Relaxed structures from a DFT study of Ru(C2H5)Cp(CO)2 adsorbed on Ru(0001) precovered with 10.1 O per nm²

They can include metastable forms and reference structures, such as a clean host or a free molecule. Learned potentials proposed many of the starting structures, and made any amorphous part.

A slab (C9H10O18Ru101), relaxed in rev-vdW-DF2 with the first 50 atoms held:
138
Lattice="13.5531 0 0 -6.7765 11.7373 0 0 0 27.5" pbc="T T F"
Ru 0 1.565 6
Ru 2.711 1.565 6
Ru 5.421 1.565 6
Ru 8.132 1.565 6
Ru 10.842 1.565 6
Ru -1.355 3.912 6
Ru 1.355 3.912 6
Ru 4.066 3.912 6
Ru 6.777 3.912 6
Ru 9.487 3.912 6
Ru -2.711 6.26 6
Ru 0 6.26 6
Ru 2.711 6.26 6
Ru 5.421 6.26 6
Ru 8.132 6.26 6
Ru -4.066 8.607 6
Ru -1.355 8.607 6
Ru 1.355 8.607 6
Ru 4.066 8.607 6
Ru 6.776 8.607 6
Ru -5.421 10.955 6
Ru -2.711 10.955 6
Ru 0 10.955 6
Ru 2.711 10.955 6
Ru 5.421 10.955 6
Ru 1.355 0.782 8.138
Ru 4.066 0.782 8.138
Ru 6.777 0.782 8.138
Ru 9.487 0.782 8.138
Ru 12.198 0.782 8.138
Ru 0 3.13 8.138
Ru 2.711 3.13 8.138
Ru 5.421 3.13 8.138
Ru 8.132 3.13 8.138
Ru 10.843 3.13 8.138
Ru -1.355 5.477 8.138
Ru 1.355 5.477 8.138
Ru 4.066 5.477 8.138
Ru 6.777 5.477 8.138
Ru 9.487 5.477 8.138
Ru -2.711 7.825 8.138
Ru 0 7.825 8.138
Ru 2.711 7.825 8.138
Ru 5.421 7.825 8.138
Ru 8.132 7.825 8.138
Ru -4.066 10.172 8.138
Ru -1.355 10.172 8.138
Ru 1.355 10.172 8.138
Ru 4.066 10.172 8.138
Ru 6.777 10.172 8.138
Ru 0.012 1.563 10.25
Ru -1.349 3.912 10.243
Ru 0.004 6.255 10.242
Ru 2.716 1.552 10.256
Ru 5.437 1.556 10.267
Ru 8.125 1.559 10.26
Ru 10.855 1.571 10.304
Ru 1.367 3.906 10.345
Ru 4.08 3.914 10.255
Ru 6.782 3.897 10.314
Ru 9.491 3.914 10.255
Ru -2.708 6.258 10.338
Ru 2.719 6.251 10.25
Ru 5.418 6.256 10.305
Ru 8.136 6.27 10.263
Ru -4.072 8.598 10.263
Ru -1.355 8.603 10.255
Ru 1.355 8.595 10.305
Ru 4.062 8.614 10.251
Ru 6.786 8.603 10.271
Ru 2.73 10.942 10.276
Ru -5.423 10.959 10.308
Ru -2.697 10.958 10.312
Ru 0.003 10.965 10.26
Ru 5.414 10.955 10.253
Ru 1.408 0.75 12.423
Ru 9.541 0.766 12.369
Ru 12.154 0.772 12.422
Ru 0.006 3.142 12.421
Ru 8.138 3.113 12.425
Ru 10.869 3.136 12.413
Ru 4.122 5.447 12.423
Ru -1.349 5.476 12.436
Ru 1.348 5.467 12.422
Ru 6.741 5.451 12.391
Ru 9.491 5.486 12.433
Ru -2.714 7.817 12.435
Ru 0.008 7.799 12.41
Ru 5.407 7.806 12.43
Ru 2.695 7.864 12.417
Ru 1.401 10.131 12.375
Ru -4.062 10.216 12.391
Ru -1.344 10.172 12.418
Ru 6.778 10.2 12.441
Ru 4.054 0.732 12.466
Ru 6.79 0.78 12.472
Ru 2.697 3.139 12.47
Ru 5.459 3.167 12.467
Ru 8.135 7.824 12.478
Ru 3.998 10.217 12.46
O 0.009 1.543 13.62
O 2.736 6.261 13.623
O 0.077 10.879 13.639
O 2.701 1.527 13.704
O 8.252 1.523 13.655
O 5.42 1.565 13.676
O -1.347 3.906 13.687
O 4.095 3.941 13.707
O 9.495 3.91 13.652
O 8.06 6.184 13.661
O 0.013 6.26 13.693
O -1.347 8.602 13.658
O 4.027 8.619 13.662
O 6.757 8.618 13.655
O -4.033 8.707 13.661
O 5.38 10.99 13.689
H 0.275 9.062 15.623
H 1.751 11.341 15.734
C 1.326 9.13 15.893
C 2.106 10.339 15.962
H 1.883 6.995 16.294
C 2.172 8.043 16.26
C 3.424 9.98 16.356
H 4.254 10.669 16.492
C 3.474 8.569 16.552
H 4.353 7.99 16.823
Ru 1.983 9.431 18.056
H 5.203 9.927 18.6
H 3.323 11.664 18.696
C 0.519 10.356 18.766
O -0.396 10.932 19.177
C 3.265 10.717 19.252
C 1.967 8.2 19.466
C 4.638 10.131 19.521
H 4.583 9.194 20.093
H 5.242 10.84 20.116
H 2.736 10.914 20.194
O 1.961 7.419 20.32

A slab (C9H10O18Ru101), relaxed in rev-vdW-DF2 with the first 50 atoms held:
138
Lattice="13.5531 0 0 -6.7765 11.7373 0 0 0 27.5" pbc="T T F"
Ru 0 1.565 6
Ru 2.711 1.565 6
Ru 5.421 1.565 6
Ru 8.132 1.565 6
Ru 10.842 1.565 6
Ru -1.355 3.912 6
Ru 1.355 3.912 6
Ru 4.066 3.912 6
Ru 6.777 3.912 6
Ru 9.487 3.912 6
Ru -2.711 6.26 6
Ru 0 6.26 6
Ru 2.711 6.26 6
Ru 5.421 6.26 6
Ru 8.132 6.26 6
Ru -4.066 8.607 6
Ru -1.355 8.607 6
Ru 1.355 8.607 6
Ru 4.066 8.607 6
Ru 6.776 8.607 6
Ru -5.421 10.955 6
Ru -2.711 10.955 6
Ru 0 10.955 6
Ru 2.711 10.955 6
Ru 5.421 10.955 6
Ru 1.355 0.782 8.138
Ru 4.066 0.782 8.138
Ru 6.777 0.782 8.138
Ru 9.487 0.782 8.138
Ru 12.198 0.782 8.138
Ru 0 3.13 8.138
Ru 2.711 3.13 8.138
Ru 5.421 3.13 8.138
Ru 8.132 3.13 8.138
Ru 10.843 3.13 8.138
Ru -1.355 5.477 8.138
Ru 1.355 5.477 8.138
Ru 4.066 5.477 8.138
Ru 6.777 5.477 8.138
Ru 9.487 5.477 8.138
Ru -2.711 7.825 8.138
Ru 0 7.825 8.138
Ru 2.711 7.825 8.138
Ru 5.421 7.825 8.138
Ru 8.132 7.825 8.138
Ru -4.066 10.172 8.138
Ru -1.355 10.172 8.138
Ru 1.355 10.172 8.138
Ru 4.066 10.172 8.138
Ru 6.777 10.172 8.138
Ru 5.425 1.552 10.246
Ru 1.376 3.925 10.25
Ru 9.484 3.929 10.239
Ru 8.133 6.26 10.248
Ru -4.061 8.607 10.249
Ru -1.342 8.607 10.241
Ru -5.428 10.949 10.248
Ru 5.415 10.928 10.25
Ru 0.013 1.56 10.301
Ru 2.718 1.575 10.257
Ru 8.132 1.578 10.261
Ru 10.837 1.567 10.296
Ru -1.359 3.906 10.27
Ru 4.056 3.909 10.313
Ru 6.789 3.909 10.312
Ru 5.424 6.249 10.257
Ru -2.719 6.268 10.312
Ru 0.012 6.253 10.265
Ru 2.702 6.253 10.272
Ru 1.359 8.592 10.313
Ru 4.068 8.615 10.273
Ru 6.784 8.611 10.346
Ru 2.729 10.944 10.263
Ru -2.713 10.959 10.308
Ru 0.002 10.968 10.284
Ru 1.384 0.758 12.409
Ru 4.104 0.757 12.44
Ru 6.734 0.769 12.433
Ru 9.46 0.773 12.402
Ru -0.084 3.076 12.444
Ru 2.686 3.143 12.421
Ru 10.941 3.114 12.446
Ru 5.425 3.175 12.395
Ru 8.162 3.152 12.42
Ru 6.744 5.439 12.424
Ru -1.389 5.51 12.371
Ru 9.542 5.456 12.422
Ru -2.718 7.84 12.426
Ru 2.691 7.819 12.448
Ru 8.138 7.828 12.425
Ru 0.015 7.867 12.422
Ru -4.077 10.174 12.42
Ru -1.332 10.225 12.373
Ru 1.322 10.155 12.379
Ru 6.776 10.185 12.442
Ru 12.193 0.89 12.452
Ru 4.092 5.418 12.471
Ru 1.341 5.472 12.485
Ru 5.457 7.824 12.458
Ru 4.079 10.179 12.471
O 2.736 1.564 13.644
O 8.116 1.568 13.645
O 8.141 6.226 13.629
O -1.329 8.719 13.643
O 2.626 10.938 13.632
O 5.423 1.646 13.671
O 1.294 3.853 13.661
O 9.568 3.897 13.671
O 2.723 6.247 13.689
O 5.451 6.218 13.702
O -0.109 6.277 13.653
O -4.053 8.605 13.679
O 4.078 8.595 13.669
O -5.418 10.954 13.687
O 5.442 11.039 13.663
O 12.192 2.355 13.84
H 0.553 8.061 15.427
H -0.629 10.502 15.512
C 1.023 8.988 15.745
C 0.391 10.272 15.808
C 2.35 9.114 16.237
H -1.632 8.226 16.307
H 3.087 8.317 16.295
C 1.349 11.198 16.335
H 7.963 0.525 16.486
C 2.558 10.489 16.591
H 3.479 10.916 16.98
C -1.738 8.073 17.392
H -2.351 7.162 17.523
H 0.171 7.064 17.699
H -2.323 8.914 17.793
Ru 0.901 9.634 17.935
C -0.411 7.904 18.105
C -0.286 10.572 19.038
H -0.565 7.72 19.176
C 1.835 8.967 19.411
O -1.024 11.164 19.704
O 2.438 8.555 20.308

A slab (C9H10O18Ru101), relaxed in rev-vdW-DF2 with the first 50 atoms held:
138
Lattice="13.5531 0 0 -6.7765 11.7373 0 0 0 27.5" pbc="T T F"
Ru 0 1.565 6
Ru 2.711 1.565 6
Ru 5.421 1.565 6
Ru 8.132 1.565 6
Ru 10.842 1.565 6
Ru -1.355 3.912 6
Ru 1.355 3.912 6
Ru 4.066 3.912 6
Ru 6.777 3.912 6
Ru 9.487 3.912 6
Ru -2.711 6.26 6
Ru 0 6.26 6
Ru 2.711 6.26 6
Ru 5.421 6.26 6
Ru 8.132 6.26 6
Ru -4.066 8.607 6
Ru -1.355 8.607 6
Ru 1.355 8.607 6
Ru 4.066 8.607 6
Ru 6.776 8.607 6
Ru -5.421 10.955 6
Ru -2.711 10.955 6
Ru 0 10.955 6
Ru 2.711 10.955 6
Ru 5.421 10.955 6
Ru 1.355 0.782 8.138
Ru 4.066 0.782 8.138
Ru 6.777 0.782 8.138
Ru 9.487 0.782 8.138
Ru 12.198 0.782 8.138
Ru 0 3.13 8.138
Ru 2.711 3.13 8.138
Ru 5.421 3.13 8.138
Ru 8.132 3.13 8.138
Ru 10.843 3.13 8.138
Ru -1.355 5.477 8.138
Ru 1.355 5.477 8.138
Ru 4.066 5.477 8.138
Ru 6.777 5.477 8.138
Ru 9.487 5.477 8.138
Ru -2.711 7.825 8.138
Ru 0 7.825 8.138
Ru 2.711 7.825 8.138
Ru 5.421 7.825 8.138
Ru 8.132 7.825 8.138
Ru -4.066 10.172 8.138
Ru -1.355 10.172 8.138
Ru 1.355 10.172 8.138
Ru 4.066 10.172 8.138
Ru 6.777 10.172 8.138
Ru -0.005 1.568 10.24
Ru 5.441 1.565 10.249
Ru -2.704 6.249 10.239
Ru 0.014 10.964 10.25
Ru 2.715 1.571 10.333
Ru 8.125 1.561 10.26
Ru 10.844 1.558 10.266
Ru -1.348 3.914 10.286
Ru 1.355 3.916 10.256
Ru 4.073 3.911 10.263
Ru 6.787 3.899 10.281
Ru 9.477 3.901 10.264
Ru 0.001 6.252 10.257
Ru 2.716 6.259 10.299
Ru 5.423 6.258 10.28
Ru 8.137 6.254 10.268
Ru -4.058 8.622 10.257
Ru -1.352 8.597 10.332
Ru 1.365 8.607 10.258
Ru 4.067 8.598 10.277
Ru 6.773 8.615 10.272
Ru -5.411 10.943 10.282
Ru -2.723 10.946 10.259
Ru 2.71 10.959 10.293
Ru 5.418 10.962 10.261
Ru 10.82 3.102 12.346
Ru 9.453 5.461 12.337
Ru 1.382 0.794 12.428
Ru 4.044 0.789 12.446
Ru 6.808 0.8 12.404
Ru 12.15 0.795 12.405
Ru -0.024 3.133 12.397
Ru 2.704 3.099 12.428
Ru 5.447 3.107 12.397
Ru -1.362 5.445 12.408
Ru 6.844 5.459 12.361
Ru -2.703 7.814 12.418
Ru -0.038 7.824 12.435
Ru 8.129 7.803 12.418
Ru -1.356 10.147 12.441
Ru 1.358 10.181 12.392
Ru 4.045 10.212 12.412
Ru 9.493 0.823 12.52
Ru 8.189 3.186 12.51
Ru 4.084 5.449 12.487
Ru 1.321 5.462 12.502
Ru 2.71 7.847 12.491
Ru 5.445 7.82 12.499
Ru -4.032 10.188 12.498
Ru 6.781 10.178 12.521
O -0.052 1.593 13.633
O 5.462 1.584 13.646
O -2.789 6.168 13.627
O 0.049 10.967 13.642
O 1.314 3.84 13.688
O 4.102 3.837 13.665
O 5.55 6.17 13.653
O -0.094 6.258 13.704
O 2.714 6.257 13.688
O -4.033 8.542 13.665
O 6.826 8.554 13.708
O 1.306 8.656 13.665
O 4.051 8.68 13.681
O -5.383 11.024 13.699
O -2.663 10.965 13.704
O 5.332 11.027 13.687
C 8.151 3.903 14.396
C 9.5 0.327 14.454
Ru 9.542 2.432 14.842
H -1.15 3.744 14.784
H 7.212 0.95 15.098
O 7.719 4.783 15.064
O 2.772 11.182 15.231
C 11.611 3.347 15.411
H 12.155 1.179 15.618
H 5.98 3.034 15.664
H 10.342 5.152 15.791
C 7.64 1.612 15.854
C 11.511 2.009 15.901
C 10.551 4.105 15.995
C 6.57 2.511 16.426
H 8.093 0.986 16.629
C 10.422 1.952 16.821
C 9.825 3.252 16.881
H 5.867 1.857 16.974
H 6.936 3.26 17.142
H 10.108 1.067 17.366
H 8.974 3.548 17.486

A slab (C9H10O18Ru101), relaxed in rev-vdW-DF2 with the first 50 atoms held:
138
Lattice="13.5531 0 0 -6.7765 11.7373 0 0 0 27.5" pbc="T T F"
Ru 0 1.565 6
Ru 2.711 1.565 6
Ru 5.421 1.565 6
Ru 8.132 1.565 6
Ru 10.842 1.565 6
Ru -1.355 3.912 6
Ru 1.355 3.912 6
Ru 4.066 3.912 6
Ru 6.777 3.912 6
Ru 9.487 3.912 6
Ru -2.711 6.26 6
Ru 0 6.26 6
Ru 2.711 6.26 6
Ru 5.421 6.26 6
Ru 8.132 6.26 6
Ru -4.066 8.607 6
Ru -1.355 8.607 6
Ru 1.355 8.607 6
Ru 4.066 8.607 6
Ru 6.776 8.607 6
Ru -5.421 10.955 6
Ru -2.711 10.955 6
Ru 0 10.955 6
Ru 2.711 10.955 6
Ru 5.421 10.955 6
Ru 1.355 0.782 8.138
Ru 4.066 0.782 8.138
Ru 6.777 0.782 8.138
Ru 9.487 0.782 8.138
Ru 12.198 0.782 8.138
Ru 0 3.13 8.138
Ru 2.711 3.13 8.138
Ru 5.421 3.13 8.138
Ru 8.132 3.13 8.138
Ru 10.843 3.13 8.138
Ru -1.355 5.477 8.138
Ru 1.355 5.477 8.138
Ru 4.066 5.477 8.138
Ru 6.777 5.477 8.138
Ru 9.487 5.477 8.138
Ru -2.711 7.825 8.138
Ru 0 7.825 8.138
Ru 2.711 7.825 8.138
Ru 5.421 7.825 8.138
Ru 8.132 7.825 8.138
Ru -4.066 10.172 8.138
Ru -1.355 10.172 8.138
Ru 1.355 10.172 8.138
Ru 4.066 10.172 8.138
Ru 6.777 10.172 8.138
Ru 5.425 1.553 10.243
Ru 1.377 3.925 10.25
Ru 9.484 3.928 10.238
Ru 8.133 6.26 10.248
Ru -4.062 8.607 10.25
Ru -1.341 8.607 10.243
Ru -5.428 10.949 10.249
Ru 5.414 10.928 10.25
Ru 0.013 1.559 10.301
Ru 2.717 1.575 10.257
Ru 8.134 1.578 10.26
Ru 10.836 1.567 10.296
Ru -1.359 3.905 10.27
Ru 4.055 3.909 10.312
Ru 6.788 3.91 10.312
Ru 5.424 6.25 10.258
Ru -2.719 6.266 10.309
Ru 0.013 6.254 10.267
Ru 2.702 6.253 10.271
Ru 1.359 8.593 10.313
Ru 4.069 8.615 10.274
Ru 6.783 8.611 10.347
Ru 2.728 10.944 10.263
Ru -2.712 10.956 10.31
Ru 0.001 10.966 10.286
Ru 1.384 0.758 12.409
Ru 4.104 0.757 12.437
Ru 6.734 0.775 12.424
Ru 9.461 0.768 12.405
Ru -0.083 3.074 12.443
Ru 2.686 3.141 12.421
Ru 10.941 3.114 12.447
Ru 5.424 3.176 12.394
Ru 8.162 3.153 12.419
Ru 6.745 5.439 12.424
Ru -1.39 5.508 12.371
Ru 9.543 5.456 12.421
Ru -2.728 7.834 12.416
Ru 2.69 7.819 12.449
Ru 8.136 7.829 12.426
Ru 0.025 7.859 12.425
Ru -4.077 10.172 12.421
Ru -1.333 10.235 12.382
Ru 1.324 10.157 12.38
Ru 6.775 10.184 12.442
Ru 12.193 0.89 12.452
Ru 4.092 5.418 12.47
Ru 1.341 5.469 12.484
Ru 5.454 7.826 12.462
Ru 4.075 10.18 12.476
O 2.737 1.561 13.647
O 8.116 1.57 13.642
O 8.141 6.227 13.629
O -1.334 8.705 13.61
O 2.627 10.936 13.648
O 5.424 1.645 13.671
O 1.295 3.85 13.661
O 9.567 3.898 13.67
O 2.724 6.244 13.686
O 5.452 6.218 13.7
O -0.111 6.269 13.654
O -4.052 8.604 13.683
O 4.071 8.595 13.674
O -5.417 10.953 13.688
O 5.443 11.038 13.661
O 12.192 2.355 13.839
H 7.515 0.025 15.455
H 1.87 9.318 15.709
C 0.224 10.845 15.731
C 0.822 9.555 15.876
H -1.904 11.527 16.041
C -1.169 10.725 16.068
C -0.196 8.637 16.297
C -1.418 9.365 16.4
H -0.069 7.569 16.451
H -2.381 8.951 16.689
Ru 0.07 10.218 17.926
H -1.754 7.548 18.582
C 6.871 0.128 18.811
C 1.416 9.545 19.038
H -2.344 9.995 19.06
O 6.878 1.16 19.333
C -1.392 9.555 19.389
C -1.478 8.047 19.523
O 2.257 9.119 19.708
H -0.531 7.606 19.867
H -2.251 7.777 20.266
H -1.125 10.014 20.35
